Cs5CuSe3 (P-62m)

This crystal was built from K5AgSe3 (P-62m; itself a randomly generated crystal) by replacing Ag by Cu, then replacing K by Cs.

How was it computed?
The geometry is from PBEsol (GPAW, 550 eV cutoff) under symmetry constraints. Single-point runs followed with the hybrid PBE0 (VASP) and LDA (VASP). Values from the machine-learned potential PET-OMAD-S follow a separate relaxation.

Computing times, on virtual CPUs of a shared server
Method | k-points | One run
PBEsol (GPAW) | 3×3×5 | 1.9 min on 2 CPUs
LDA (VASP) | 3×3×5 | not given
PBE0 (VASP) | 2×2×3 | not given
PET-OMAD-S | n/a | under 1 s on 1 CPU
One run is the wall time to compute the 9-atom cell from scratch, at fixed geometry with those k-points, plus any analysis of its bands, orbitals and charges, which differs between methods.

In PBEsol, the valence edge lies off the points of symmetry and was only roughly located, which at times puts the hole mass 10% or more off.

Where are the atoms?
The crystal is hexagonal (P-62m). Its primitive cell in POSCAR format:
Cs5CuSe3
1.0
-4.6127 7.9894 0
-4.6127 -7.9894 0
0 0 5.2259
Cs Se Cu
5 3 1
Direct
0.268 0 0.5
0.6667 0.3333 0
0.732 0.732 0.5
0 0.268 0.5
0.3333 0.6667 0
0 0.738 0
0.262 0.262 0
0.738 0 0
0 0 0

What does the calculation predict?
Property | Method and value
Band gap (eV) | PBEsol gives 0.46, PBE0 gives 2.08, LDA gives 0.32
Formation energy (eV/atom) | PBEsol gives −0.860, PET-OMAD-S gives −0.874
Volume per atom (Å³) | PBEsol gives 42.80, PET-OMAD-S gives 42.68
Harmonic-mean electron mass (m_e) | PBEsol gives 0.309, LDA gives 0.279
Harmonic-mean hole mass (m_e) | PBEsol gives 2.32, LDA gives 2.17

In PBEsol the gap is indirect; the valence edge is mainly Cu d and Se p; the conduction edge is mainly Cs s and Cu d.

What is known of its stability?
At 0 K, PET-OMAD-S finds almost no stiffness against one strain.